Relaxed point defects in LiBaAs (P63/mmc)

Each is one defect in a periodic cell, named by the atoms that it adds and removes. Nearby atoms may have rearranged, and its site needn't be the most stable one. Unless it was free, the lattice is the bulk crystal's, which may come from another functional.

As in place of one Ba atom (As17Ba15Li16, charge -5), relaxed in r2SCAN:
48
Lattice="-6.9419 -4.0079 -8.8483 -6.9419 -4.0079 8.8483 -11.5699 4.0079 0" pbc="T T T"
Li -16.696 -1.093 -6.968
As -13.875 -2.647 -6.746
As -9.381 -2.627 -6.558
Li -11.615 -1.321 -6.649
Ba -13.973 -0.096 -4.517
Ba -11.527 -4.095 -4.371
Ba -6.94 -3.824 -4.413
Ba -16.11 -4.108 -4.283
As -2.506 -1.422 -2.767
Li -18.492 -2.605 -2.511
Li -4.653 -2.655 -2.28
As -11.558 -1.287 -2.266
Li -11.583 1.568 -2.213
As -13.857 -5.316 -2.072
As -9.163 -5.157 -2.145
Li -9.26 -2.532 -2.133
As -16.162 -1.29 -2.127
As -6.939 -1.253 -2.147
Li -13.848 -2.593 -2.035
Li -24.051 -3.486 -1.37
Ba -20.908 -3.906 -0.076
Ba -4.523 0.079 -0.084
As -11.548 2.871 -0.052
Ba -16.169 -4.031 0.016
Ba -6.934 -3.993 -0.012
Ba -13.739 0.298 -0.036
Ba -9.447 0.286 0.002
Ba -11.601 -4.003 0.069
Li -13.871 -6.836 1.083
Li -13.303 2.931 1.884
As -13.865 -2.412 2.029
Li -6.971 -1.24 2.027
As -4.679 -2.577 2.091
As -11.498 -6.564 2.221
As -18.512 -2.631 2.168
As -9.256 -2.578 2.175
Li -16.158 -1.219 2.17
Li -9.251 -5.291 2.422
Li -11.597 -1.194 2.359
As -11.49 1.3 3.011
Ba -16.101 -3.986 4.271
Ba -11.678 -3.872 4.37
Ba -6.928 -3.948 4.435
Ba -14.029 0.235 4.454
As -16.052 -1.463 6.182
Li -13.873 -2.617 6.611
As -11.681 -1.235 6.736
Li -8.308 -3.55 7.454

As in place of one Ba atom (As17Ba15Li16, charge -2, atomic moments summing to 0.5 μB), relaxed in r2SCAN:
48
Lattice="-6.9419 -4.0079 -8.8483 -6.9419 -4.0079 8.8483 -11.5699 4.0079 0" pbc="T T T"
Li -16.296 -1.31 -6.754
As -13.932 -2.76 -6.616
Li -11.633 -1.398 -6.625
As -9.378 -2.648 -6.415
Ba -11.532 -4.191 -4.521
Ba -18.555 -0.078 -4.449
Ba -13.804 -0.069 -4.309
Ba -9.351 -0.041 -4.348
As -13.938 -5.416 -2.45
Li -9.312 -2.812 -2.244
Li -13.909 -2.735 -2.23
As -11.612 -1.592 -2.183
As -20.873 -1.452 -2.152
As -16.232 -1.429 -2.191
As -6.982 -1.413 -2.202
Li -16.25 1.256 -2.244
As -13.965 2.604 -2.169
Li -18.523 -2.785 -2.127
Li -23.269 -2.879 -2.009
Li -11.403 2.885 -1.166
As -13.758 -6.6 -0.281
Ba -9.361 -0.02 -0.151
Ba -16.126 -4.151 0.033
Ba -20.895 -4.121 0.005
Ba -11.617 -4.113 0.044
Ba -18.558 -0.081 -0.017
Ba -13.856 0.021 -0.017
Ba -4.642 -0.126 0.082
Li -1.237 -0.529 1.185
Li -13.912 -5.494 2.07
Li -11.602 -1.396 2.149
As -11.519 1.3 2.112
As -18.552 -2.776 2.165
As -13.903 -2.708 2.232
As -9.308 -2.742 2.202
Li -20.85 -1.413 2.214
Li -16.23 -1.442 2.174
Li -7.054 -1.444 2.179
As -16.369 1.177 2.161
As -23.083 -2.724 2.453
Ba -13.938 0.09 4.303
Ba -18.538 -0.222 4.422
Ba -9.338 -0.036 4.365
Ba -11.58 -4.026 4.468
As -16.042 -1.395 6.478
Li -13.837 -2.71 6.573
As -11.538 -1.417 6.707
Li -9.137 -2.876 6.878

As in place of one Ba atom (As17Ba15Li16, charge -4, atomic moments summing to 0.4 μB), loosely relaxed in r2SCAN:
48
Lattice="-6.9419 -4.0079 -8.8483 -6.9419 -4.0079 8.8483 -11.5699 4.0079 0" pbc="T T T"
Li -16.474 -1.122 -6.939
As -13.911 -2.613 -6.758
As -9.405 -2.626 -6.58
Li -11.625 -1.308 -6.63
Ba -6.932 -3.84 -4.464
Ba -13.934 -0.06 -4.502
Ba -11.53 -4.09 -4.356
Ba -16.175 -4.067 -4.309
As -2.463 -1.396 -2.699
Li -18.48 -2.569 -2.327
Li -4.637 -2.648 -2.288
As -11.558 -1.307 -2.277
As -9.134 -5.152 -2.185
Li -9.243 -2.543 -2.178
As -16.171 -1.3 -2.185
As -6.931 -1.241 -2.199
Li -11.583 1.542 -2.154
Li -13.86 -2.613 -2.061
As -13.884 -5.376 -2.047
Li -24.048 -3.535 -1.223
Ba -20.855 -3.872 -0.087
Ba -4.578 0.123 -0.116
Ba -16.159 -4.022 0.041
Ba -6.919 -3.954 -0.013
Ba -13.776 0.233 -0.049
Ba -9.401 0.228 -0.035
Ba -11.594 -4.01 0.054
As -11.581 2.71 0.191
Li -13.91 -6.831 1.149
Li -2.041 -1.119 1.913
As -4.627 -2.534 2.085
As -13.867 -2.436 2.06
Li -6.958 -1.213 2.055
As -11.478 -6.581 2.188
As -18.497 -2.607 2.153
As -9.238 -2.57 2.158
Li -16.153 -1.201 2.184
Li -11.586 -1.234 2.267
Li -9.226 -5.28 2.372
As -11.523 1.349 2.687
Ba -16.113 -3.974 4.268
Ba -11.647 -3.883 4.341
Ba -6.933 -3.918 4.444
Ba -13.96 0.228 4.446
As -16.092 -1.411 6.228
Li -13.892 -2.59 6.572
As -11.688 -1.203 6.662
Li -8.326 -3.561 7.551

Li in place of one As atom (As15Ba16Li17, charge -2), relaxed in r2SCAN:
48
Lattice="-6.9419 -4.0079 -8.8483 -6.9419 -4.0079 8.8483 -11.5699 4.0079 0" pbc="T T T"
Ba -6.958 -3.975 -8.809
As -9.281 -2.661 -6.603
As -13.878 -2.645 -6.577
Li -16.19 -1.332 -6.636
Li -11.564 -1.337 -6.605
Ba -11.62 -4.046 -4.46
Ba -18.483 -0.084 -4.446
Ba -13.891 0.019 -4.434
Li -18.48 -2.712 -2.26
As -13.886 -5.346 -2.212
Li -9.459 -2.792 -2.208
Li -23.148 -2.679 -2.209
Li -13.894 -2.677 -2.215
As -20.842 -1.376 -2.221
As -16.167 -1.424 -2.21
As -11.611 -1.332 -2.204
Li -6.865 -1.292 -2.215
Li -16.003 1.183 -2.22
Li -11.588 1.382 -2.164
As -13.837 2.692 -2.199
Ba -20.812 -4.025 0.01
Ba -16.166 -4.04 0.025
Ba -11.627 -4.035 0.037
Ba -18.518 -0.11 -0.021
Ba -13.887 0.006 0.029
Ba -4.587 0.038 -0.005
Ba -9.313 0.066 0.021
Li -6.937 -1.368 1.931
Li -9.253 -5.34 2.179
As -23.112 -2.681 2.152
As -18.498 -2.666 2.212
As -13.891 -2.671 2.205
As -9.258 -2.7 2.178
Li -11.57 -1.352 2.194
Li -16.199 -1.338 2.213
Li -2.327 -1.329 2.227
As -16.2 1.328 2.219
As -11.58 1.329 2.211
Li -13.908 -5.324 2.496
Ba -16.293 -3.957 4.447
Ba -11.514 -3.99 4.428
Ba -6.954 -3.967 4.399
Ba -13.879 -0.006 4.394
Ba -9.236 -0.032 4.385
Li -9.228 -2.657 6.637
Li -13.919 -2.427 6.639
As -16.259 -1.266 6.634
As -11.528 -1.306 6.623

Li in place of one As atom (As15Ba16Li17, charge -4), relaxed in r2SCAN:
48
Lattice="-6.9419 -4.0079 -8.8483 -6.9419 -4.0079 8.8483 -11.5699 4.0079 0" pbc="T T T"
Ba -6.935 -3.997 -8.808
As -9.285 -2.651 -6.644
Li -16.214 -1.346 -6.636
Li -11.576 -1.336 -6.567
As -13.883 -2.639 -6.536
Ba -11.594 -4.041 -4.446
Ba -6.943 -3.991 -4.388
Ba -13.949 0.049 -4.407
Ba -9.349 0.013 -4.35
Li -18.478 -2.677 -2.283
As -13.89 -5.349 -2.214
Li -9.474 -2.8 -2.21
Li -23.166 -2.698 -2.217
Li -13.918 -2.684 -2.208
As -20.889 -1.427 -2.204
As -16.154 -1.403 -2.154
As -11.679 -1.346 -2.218
Li -6.931 -1.334 -2.217
Li -15.983 1.221 -2.152
As -13.783 2.688 -2.163
Li -11.556 1.368 -2.139
Ba -18.543 -0.085 -0.075
Ba -20.814 -4.088 -0.019
Ba -16.191 -4.034 0.028
Ba -11.614 -4.015 0.021
Ba -13.84 -0.015 0.038
Ba -9.243 -0.013 -0.035
Ba -4.599 0.035 -0.038
Li -6.927 -1.385 1.967
As -23.108 -2.687 2.112
Li -20.827 -1.342 2.138
As -18.506 -2.67 2.21
As -13.887 -2.668 2.208
As -9.252 -2.708 2.214
Li -11.542 -1.354 2.216
Li -16.202 -1.339 2.213
Li -2.315 -1.303 2.207
As -16.198 1.331 2.218
As -11.554 1.343 2.211
Li -13.918 -5.305 2.464
Ba -6.963 -3.992 4.396
Ba -13.873 0.046 4.385
Ba -9.244 0.001 4.385
Ba -11.521 -4 4.463
Li -9.227 -2.656 6.638
Li -13.88 -2.434 6.574
As -16.233 -1.269 6.578
As -11.507 -1.259 6.591

Li in place of one As atom (As15Ba16Li17, charge +1, atomic moments summing to 0.3 μB), relaxed in r2SCAN:
48
Lattice="-6.9419 -4.0079 -8.8483 -6.9419 -4.0079 8.8483 -11.5699 4.0079 0" pbc="T T T"
As -13.881 -2.656 -6.627
As -9.255 -2.666 -6.588
Li -16.179 -1.326 -6.637
Li -11.581 -1.327 -6.618
Ba -11.607 -4.037 -4.452
Ba -18.502 -0.136 -4.479
Ba -13.884 -0.013 -4.445
Li -15.988 1.182 -2.28
Li -11.565 -6.668 -2.197
As -13.887 -5.346 -2.213
Li -9.472 -2.799 -2.21
Li -18.513 -2.71 -2.211
Li -13.87 -2.675 -2.228
As -20.822 -1.351 -2.207
As -16.193 -1.375 -2.202
As -11.579 -1.327 -2.217
Li -6.873 -1.295 -2.217
As -2.326 -1.321 -2.199
Li -11.604 1.353 -2.212
Ba -13.878 -7.992 0.007
Ba -20.836 -4.003 0.02
Ba -16.164 -4.023 0.002
Ba -11.614 -4.028 0.029
Ba -18.52 -0.129 0.042
Ba -13.876 -0.016 0.018
Ba -9.366 0.075 0.054
Ba -4.538 0.073 0.07
Li -6.952 -1.332 2.106
As -23.124 -2.679 2.202
As -18.493 -2.662 2.213
As -9.249 -2.675 2.163
As -4.644 -2.67 2.151
Li -20.822 -1.351 2.193
Li -16.178 -1.325 2.212
Li -11.586 -1.341 2.227
As -11.592 1.322 2.211
Li -13.896 2.66 2.195
Li -13.884 -5.357 2.322
As -13.89 -2.689 2.273
Ba -16.312 -3.951 4.382
Ba -11.46 -3.966 4.354
Ba -6.938 -3.972 4.422
Ba -13.893 0.014 4.406
Ba -9.233 -0.008 4.417
Li -9.251 -2.67 6.637
As -11.561 -1.353 6.624
As -16.229 -1.313 6.625
Li -13.91 -2.413 6.702

Li in place of one As atom (As15Ba16Li17, charge -1, atomic moments summing to 0.2 μB), relaxed in r2SCAN:
48
Lattice="-6.9419 -4.0079 -8.8483 -6.9419 -4.0079 8.8483 -11.5699 4.0079 0" pbc="T T T"
As -9.263 -2.664 -6.616
As -13.88 -2.65 -6.602
Li -16.195 -1.336 -6.636
Li -11.566 -1.336 -6.623
Ba -11.617 -4.04 -4.463
Ba -18.514 -0.048 -4.432
Ba -13.885 0.007 -4.429
Ba -9.331 0.02 -4.407
As -13.888 -5.347 -2.212
Li -9.493 -2.809 -2.212
Li -23.156 -2.689 -2.211
Li -18.488 -2.688 -2.239
Li -13.906 -2.678 -2.214
As -20.859 -1.391 -2.215
As -16.186 -1.368 -2.212
As -11.634 -1.338 -2.209
Li -6.934 -1.332 -2.213
Li -16.022 1.251 -2.195
Li -11.571 1.363 -2.185
As -13.825 2.683 -2.201
Ba -13.877 -7.994 0.029
Ba -20.82 -4.014 0.005
Ba -16.181 -4.019 0.018
Ba -11.621 -4.034 0.039
Ba -18.531 -0.076 -0.017
Ba -13.874 -0.002 0.026
Ba -9.297 0.022 0.008
Ba -4.582 0.03 0.003
Li -6.928 -1.358 2.024
Li -9.253 -5.342 2.198
As -23.118 -2.681 2.177
As -18.498 -2.665 2.212
As -13.885 -2.661 2.192
As -9.251 -2.684 2.191
Li -16.197 -1.336 2.212
Li -11.565 -1.344 2.206
Li -2.318 -1.329 2.218
As -16.188 1.328 2.233
As -11.578 1.33 2.212
Li -13.895 -5.322 2.401
Ba -11.519 -3.984 4.42
Ba -6.943 -3.989 4.406
Ba -13.88 0.009 4.398
Ba -9.233 -0.007 4.395
Li -9.236 -2.662 6.636
Li -13.87 -2.476 6.618
As -16.219 -1.311 6.635
As -11.531 -1.293 6.625

Li in place of one As atom (As15Ba16Li17, charge -3, atomic moments summing to 0.3 μB), relaxed in r2SCAN:
48
Lattice="-6.9419 -4.0079 -8.8483 -6.9419 -4.0079 8.8483 -11.5699 4.0079 0" pbc="T T T"
Ba -6.948 -3.981 -8.81
As -9.279 -2.665 -6.611
As -13.878 -2.643 -6.594
Li -16.203 -1.335 -6.641
Li -11.566 -1.338 -6.598
Ba -11.612 -4.041 -4.467
Ba -18.505 -0.022 -4.411
Ba -13.898 0.019 -4.419
Ba -9.328 0.002 -4.381
Li -18.481 -2.695 -2.259
As -13.888 -5.346 -2.216
Li -9.478 -2.8 -2.22
Li -23.159 -2.689 -2.217
Li -13.91 -2.679 -2.205
As -20.873 -1.401 -2.216
As -16.174 -1.401 -2.2
As -11.651 -1.34 -2.2
Li -6.931 -1.333 -2.217
Li -16.008 1.223 -2.179
Li -11.574 1.377 -2.156
As -13.812 2.693 -2.2
Ba -20.813 -4.019 0.004
Ba -16.173 -4.028 0.029
Ba -11.631 -4.04 0.032
Ba -18.537 -0.102 -0.04
Ba -13.873 0.002 0.027
Ba -9.278 0.034 -0.017
Ba -4.58 0.037 -0.032
Li -6.924 -1.375 1.954
Li -9.254 -5.341 2.183
As -23.111 -2.68 2.17
As -18.496 -2.666 2.224
As -13.883 -2.664 2.204
As -9.254 -2.699 2.196
Li -16.198 -1.342 2.203
Li -11.556 -1.347 2.202
Li -2.315 -1.323 2.222
As -16.19 1.326 2.223
As -11.565 1.337 2.234
Li -13.91 -5.316 2.456
Ba -11.539 -4.001 4.449
Ba -6.951 -3.981 4.401
Ba -13.876 0.006 4.391
Ba -9.225 -0.005 4.386
Li -13.887 -2.45 6.6
As -16.24 -1.281 6.612
As -11.518 -1.283 6.595
Li -9.219 -2.65 6.657

Ba in place of one As atom (As15Ba17Li16, charge +1, atomic moments summing to 0.7 μB), loosely relaxed in r2SCAN:
48
Lattice="-6.9419 -4.0079 -8.8483 -6.9419 -4.0079 8.8483 -11.5699 4.0079 0" pbc="T T T"
As -13.814 -2.617 -6.756
Li -16.038 -1.329 -6.799
Li -11.48 -1.238 -6.597
As -9.159 -2.626 -6.504
Ba -11.616 -4.057 -4.894
Ba -18.219 -0.259 -4.636
Ba -16.057 -3.946 -4.472
Ba -13.836 0.04 -4.391
Ba -8.58 -2.245 -2.862
As -11.568 -1.31 -2.255
Li -11.482 -6.621 -2.158
As -9.244 -5.324 -2.213
As -13.677 -5.205 -2.209
Li -11.405 -3.872 -2.199
Li -18.432 -2.669 -2.213
Li -13.831 -2.608 -2.197
As -2.216 -1.262 -2.223
Li -11.511 1.413 -2.181
As -16.149 -1.327 -2.135
Li -16.125 1.328 -2.048
Ba -4.453 0.134 -0.064
Ba -13.776 -7.922 0.006
Ba -20.724 -3.961 -0.018
Ba -16.043 -4.014 0.009
Ba -13.765 0.029 -0.015
Ba -9.303 0.032 0.002
Ba -18.481 -0.125 0.073
Ba -11.515 -3.995 0.474
Li -6.905 -1.322 1.86
Li -16.079 -1.22 2.038
As -16.105 1.368 2.056
Li -13.756 2.686 2.137
As -23.021 -2.687 2.23
As -18.44 -2.605 2.176
As -13.802 -2.577 2.245
As -11.462 1.338 2.154
As -9.164 -2.631 2.278
Li -20.72 -1.336 2.342
Li -11.491 -1.256 2.348
Li -13.857 -5.336 2.585
Ba -16.232 -3.566 4.26
Ba -6.819 -3.897 4.401
Ba -13.835 0.074 4.421
Ba -11.526 -3.992 4.523
Li -9.113 -2.585 6.526
As -11.474 -1.288 6.598
Li -13.885 -2.58 6.682
As -16.161 -1.227 6.676

Ba in place of one As atom (As15Ba17Li16, charge +3, atomic moments summing to 0.5 μB), relaxed in r2SCAN:
48
Lattice="-6.9419 -4.0079 -8.8483 -6.9419 -4.0079 8.8483 -11.5699 4.0079 0" pbc="T T T"
As -13.886 -2.818 -6.797
Li -16.223 -1.456 -6.626
Li -11.58 -1.464 -6.605
As -9.236 -2.766 -6.527
Ba -11.665 -4.159 -4.473
Ba -18.491 -0.185 -4.457
Ba -13.91 -0.102 -4.352
Li -9.439 -2.946 -2.323
Li -18.462 -2.76 -2.259
As -20.828 -1.549 -2.272
Li -11.535 1.309 -2.26
As -13.897 -5.422 -2.199
Li -13.851 -2.769 -2.157
Li -23.157 -2.728 -2.215
As -16.2 -1.409 -2.177
As -11.502 -1.418 -2.25
Li -16.083 1.187 -2.156
As -13.914 2.623 -2.229
Ba -6.946 0.543 -1.929
Ba -13.854 -0.084 -0.06
Ba -11.597 -4.172 0.019
Ba -16.192 -4.133 -0.024
Ba -18.562 -0.174 0.021
Ba -11.54 3.965 0.009
Ba -9.561 -0.124 0.213
Ba -4.305 -0.066 0.211
Ba -20.841 -4.017 0.441
Li -6.945 -1.431 1.883
Li -16.24 -1.448 2.037
As -16.202 1.233 2.093
As -13.901 -2.819 2.186
As -9.274 -2.777 2.211
As -11.589 1.242 2.234
As -23.146 -2.765 2.319
As -18.509 -2.732 2.276
Li -11.602 -1.493 2.251
Li -20.789 -1.383 2.342
Li -13.839 2.59 2.282
Li -13.89 -5.453 2.354
Ba -13.971 -0.139 3.996
Ba -16.368 -4.042 4.243
Ba -11.416 -4.051 4.264
Ba -9.198 -0.095 4.415
Ba -18.463 -0.003 4.393
Li -9.257 -2.745 6.581
As -11.58 -1.373 6.616
Li -13.836 -0.101 6.632
As -16.166 -1.336 6.666

Ba in place of one As atom (As15Ba17Li16, charge +5), loosely relaxed in r2SCAN:
48
Lattice="-6.9419 -4.0079 -8.8483 -6.9419 -4.0079 8.8483 -11.5699 4.0079 0" pbc="T T T"
As -13.923 -2.677 -6.617
Li -16.162 -1.286 -6.601
As -9.182 -2.632 -6.401
Li -11.799 -1.21 -6.388
Ba -18.541 -0.238 -4.491
Ba -16.125 -3.988 -4.412
Ba -11.633 -4.002 -4.415
Ba -14.118 0.081 -4.268
Ba -5.846 -0.98 -2.364
Li -13.915 -2.688 -2.267
Li -11.61 -6.692 -2.209
As -13.958 -5.383 -2.233
Li -18.576 -2.849 -2.209
As -20.86 -1.378 -2.181
As -11.597 -1.331 -2.22
Li -11.74 1.383 -2.209
As -16.273 -1.383 -2.098
As -2.597 -1.33 -2.052
Li -9.645 -2.892 -2.006
Li -15.729 0.904 -0.976
Ba -20.886 -4.26 -0.147
Ba -13.85 -7.936 -0.007
Ba -11.697 -4.126 0.022
Ba -9.392 0.195 0.032
Ba -16.204 -4.069 0.053
Ba -18.604 -0.343 0.072
Ba -13.574 -0.364 0.203
Ba -4.362 0.387 0.441
As -4.629 -2.668 1.758
As -9.182 -2.595 1.807
Li -13.828 2.664 1.906
Li -20.846 -1.594 1.962
Li -6.921 -1.321 1.975
As -18.567 -2.702 2.221
Li -16.199 -1.353 2.203
As -11.546 1.362 2.185
As -11.64 -6.652 2.328
Li -11.493 -1.236 2.39
Li -13.881 -5.314 2.471
As -13.854 -2.678 2.661
Ba -11.009 -3.804 3.921
Ba -14.021 0.379 4.219
Ba -6.969 -3.961 4.339
Ba -16.514 -3.94 4.358
Li -14.009 -2.119 5.58
As -11.691 -1.595 6.495
As -16.302 -1.338 6.502
Li -9.342 -2.729 6.658

Ba in place of one As atom (As15Ba17Li16, charge -1, atomic moments summing to 1.3 μB), relaxed in r2SCAN:
48
Lattice="-6.9419 -4.0079 -8.8483 -6.9419 -4.0079 8.8483 -11.5699 4.0079 0" pbc="T T T"
As -9.26 -2.693 -6.713
Li -11.587 -1.353 -6.689
As -13.873 -2.656 -6.561
Li -16.191 -1.308 -6.59
Ba -11.56 -4.037 -4.505
Ba -16.144 -4.026 -4.407
Ba -18.525 -0.073 -4.431
Ba -13.849 0.01 -4.442
As -20.843 -1.484 -2.255
As -11.463 -1.335 -2.256
Ba -7.559 -0.957 -2.338
As -13.829 -5.381 -2.241
Li -23.109 -2.733 -2.236
Li -18.493 -2.702 -2.207
Li -13.787 -2.686 -2.212
As -16.143 -1.354 -2.247
Li -15.975 1.225 -2.211
Li -11.483 1.299 -2.204
As -13.804 2.658 -2.232
Li -9.635 -3.047 -2.132
Ba -13.864 -8 0.019
Ba -20.826 -4.009 0.03
Ba -16.134 -4.035 -0.047
Ba -7.007 -4.025 0.022
Ba -13.835 0.015 -0.018
Ba -4.597 0.029 0.008
Ba -11.586 -4.055 0.073
Ba -9.355 0.051 0.233
As -13.876 -2.649 2.041
Li -16.2 -1.292 2.031
Li -6.927 -1.344 2.009
As -18.51 -2.64 2.09
Li -9.266 -5.342 2.233
As -23.115 -2.699 2.177
Li -11.582 -1.364 2.242
As -16.161 1.328 2.198
As -11.589 1.347 2.234
Li -13.882 2.671 2.18
As -9.274 -2.694 2.307
Li -13.879 -5.357 2.438
Ba -16.355 -3.881 4.116
Ba -13.894 -0.047 4.332
Ba -11.541 -3.983 4.398
Ba -6.921 -3.986 4.389
Li -9.205 -2.696 6.614
Li -13.779 -2.171 6.565
As -16.17 -1.429 6.638
As -11.474 -1.301 6.62

Ba in place of one As atom (As15Ba17Li16, charge -3), loosely relaxed in r2SCAN:
48
Lattice="-6.9419 -4.0079 -8.8483 -6.9419 -4.0079 8.8483 -11.5699 4.0079 0" pbc="T T T"
As -9.263 -2.726 -6.712
Li -11.567 -1.376 -6.665
Li -16.228 -1.351 -6.631
As -13.897 -2.677 -6.539
Ba -11.557 -4.049 -4.49
Ba -13.88 -0.015 -4.436
Ba -18.504 -0.051 -4.349
Ba -7.106 -0.571 -2.268
As -13.771 2.668 -2.261
As -13.842 -5.4 -2.238
Li -9.552 -2.876 -2.246
Li -23.118 -2.759 -2.227
Li -18.518 -2.731 -2.2
Li -13.861 -2.714 -2.228
As -20.869 -1.475 -2.22
As -16.164 -1.428 -2.207
As -11.628 -1.348 -2.246
Li -15.945 1.227 -2.192
Li -11.514 1.309 -2.231
Ba -16.151 -4.07 -0.022
Ba -11.578 -4.062 0.024
Ba -18.556 -0.031 -0.035
Ba -13.867 -0.009 -0.031
Ba -4.634 0.032 -0.001
Ba -11.569 3.997 0.007
Ba -20.821 -3.995 0.085
Ba -9.334 0.011 0.066
Li -6.943 -1.358 2.001
As -23.144 -2.719 2.147
As -13.871 -2.674 2.058
Li -16.213 -1.34 2.081
Li -9.28 -5.353 2.241
As -18.512 -2.703 2.151
Li -11.563 -1.38 2.19
As -16.164 1.321 2.242
As -11.584 1.312 2.186
Li -13.876 2.664 2.176
As -9.267 -2.712 2.266
Li -13.895 -5.4 2.441
Ba -16.299 -3.944 4.269
Ba -13.905 -0.027 4.287
Ba -11.575 -3.956 4.385
Ba -6.947 -4.002 4.382
Ba -9.233 -0.031 4.409
Li -9.217 -2.719 6.624
Li -13.789 -1.943 6.617
As -16.187 -1.411 6.616
As -11.468 -1.308 6.634

Ba in place of one As atom (As15Ba17Li16, charge +2, atomic moments summing to 0.3 μB), loosely relaxed in r2SCAN:
48
Lattice="-6.9419 -4.0079 -8.8483 -6.9419 -4.0079 8.8483 -11.5699 4.0079 0" pbc="T T T"
As -13.819 -2.602 -6.762
Li -16.022 -1.298 -6.805
Li -11.483 -1.241 -6.617
As -9.163 -2.616 -6.472
Ba -11.632 -4.072 -4.907
Ba -18.202 -0.249 -4.64
Ba -16.051 -3.958 -4.45
Ba -13.82 0.033 -4.405
Ba -8.614 -2.318 -2.701
As -11.551 -1.332 -2.26
As -9.253 -5.33 -2.229
As -13.685 -5.224 -2.213
Li -11.447 -3.917 -2.206
Li -23.048 -2.659 -2.162
Li -18.436 -2.661 -2.213
Li -13.843 -2.597 -2.201
As -2.22 -1.262 -2.222
Li -11.521 1.41 -2.21
As -16.177 -1.282 -2.138
Li -16.068 1.346 -2.086
Ba -4.472 0.132 -0.058
Ba -13.779 -7.906 -0.006
Ba -20.723 -3.952 -0.025
Ba -16.027 -4.015 -0.006
Ba -13.769 0.027 -0.019
Ba -18.465 -0.119 0.092
Ba -9.322 0.11 0.064
Ba -11.545 -4.003 0.481
Li -6.919 -1.317 1.832
Li -16.072 -1.217 2.042
As -16.106 1.368 2.034
As -11.482 1.359 2.147
Li -13.772 2.694 2.145
As -23.015 -2.687 2.233
As -18.424 -2.595 2.164
As -9.181 -2.628 2.249
As -13.809 -2.577 2.261
Li -20.717 -1.331 2.326
Li -11.513 -1.253 2.349
Li -13.853 -5.337 2.603
Ba -16.223 -3.624 4.256
Ba -6.812 -3.88 4.397
Ba -13.856 0.073 4.419
Ba -11.463 -3.954 4.491
Li -9.122 -2.598 6.548
As -11.463 -1.286 6.603
Li -13.819 -2.539 6.677
As -16.139 -1.304 6.66

Ba in place of one As atom (As15Ba17Li16, charge +4, atomic moments summing to 0.2 μB), loosely relaxed in r2SCAN:
48
Lattice="-6.9419 -4.0079 -8.8483 -6.9419 -4.0079 8.8483 -11.5699 4.0079 0" pbc="T T T"
As -9.322 -2.614 -6.695
As -13.938 -2.598 -6.593
Li -16.212 -1.275 -6.572
Li -11.628 -1.245 -6.578
Ba -18.984 -0.39 -4.821
Ba -11.617 -4.025 -4.524
Ba -16.185 -3.911 -4.393
Ba -13.818 -0.057 -4.363
Ba -5.322 -2.392 -3.065
Li -11.591 -6.644 -2.286
As -13.917 -5.344 -2.252
Li -13.85 -2.74 -2.279
As -9.293 -5.328 -2.214
Li -9.454 -2.784 -2.222
Li -18.559 -2.623 -2.185
As -11.516 -1.364 -2.25
Li -11.621 1.382 -2.118
As -16.232 -1.282 -2.041
As -2.504 -1.349 -1.906
Li -15.809 1.136 -0.409
Ba -13.843 -7.916 -0.03
Ba -11.607 -4.087 0.018
Ba -20.895 -4.005 -0.009
Ba -16.209 -3.99 0.003
Ba -13.566 -0.357 -0.01
Ba -9.234 0.098 -0.026
Ba -18.737 -0.205 0.148
Ba -4.703 0.348 0.099
Li -14.013 2.576 1.572
As -4.723 -2.653 2.015
As -11.581 1.304 2.009
As -9.261 -2.607 2.117
Li -16.222 -1.289 2.106
Li -6.989 -1.303 2.143
Li -11.493 -1.246 2.171
Li -13.944 -5.296 2.348
As -13.906 -2.66 2.329
As -18.581 -2.649 2.267
Li -20.923 -1.4 2.351
As -11.688 -6.637 2.517
Ba -11.379 -3.547 4.217
Ba -13.974 0.106 4.294
Ba -6.982 -3.968 4.427
Ba -16.344 -3.915 4.372
Li -13.934 -2.361 6.382
As -16.249 -1.291 6.593
As -11.622 -1.255 6.593
Li -9.302 -2.642 6.741

Ba in place of one As atom (As15Ba17Li16, charge -2, atomic moments summing to 1.1 μB), relaxed in r2SCAN:
48
Lattice="-6.9419 -4.0079 -8.8483 -6.9419 -4.0079 8.8483 -11.5699 4.0079 0" pbc="T T T"
As -9.265 -2.697 -6.703
As -13.9 -2.661 -6.559
Li -11.566 -1.352 -6.637
Li -16.224 -1.34 -6.633
Ba -11.586 -4.031 -4.474
Ba -13.869 -0.005 -4.472
Ba -18.525 -0.013 -4.449
Ba -6.82 -1.097 -2.265
As -13.886 -5.369 -2.231
Li -9.559 -2.85 -2.228
Li -23.139 -2.707 -2.221
Li -18.524 -2.68 -2.233
Li -13.891 -2.693 -2.229
As -20.865 -1.43 -2.222
As -16.189 -1.402 -2.222
As -11.657 -1.331 -2.239
Li -15.857 1.114 -2.223
Li -11.573 1.319 -2.236
As -13.844 2.678 -2.249
Ba -20.812 -4.008 0.043
Ba -16.174 -4.042 -0.016
Ba -11.58 -4.03 0.011
Ba -18.523 -0.054 0.029
Ba -13.882 -0.006 0.002
Ba -9.298 0.016 0.032
Ba -0.012 0.001 -0.005
Ba -4.581 0.038 0.056
Li -6.95 -1.342 1.986
As -23.133 -2.701 2.124
As -13.872 -2.652 2.085
Li -9.263 -5.344 2.205
As -18.508 -2.68 2.188
Li -16.197 -1.338 2.171
Li -11.573 -1.345 2.173
As -11.582 1.324 2.198
Li -13.88 2.671 2.199
As -9.277 -2.683 2.253
As -16.17 1.329 2.266
Li -13.887 -5.351 2.389
Ba -16.254 -3.967 4.33
Ba -11.528 -3.968 4.323
Ba -13.885 0 4.347
Ba -6.947 -3.98 4.394
Ba -9.248 -0.014 4.403
Li -9.261 -2.687 6.612
Li -13.877 -2.151 6.599
As -16.245 -1.338 6.615
As -11.527 -1.308 6.624
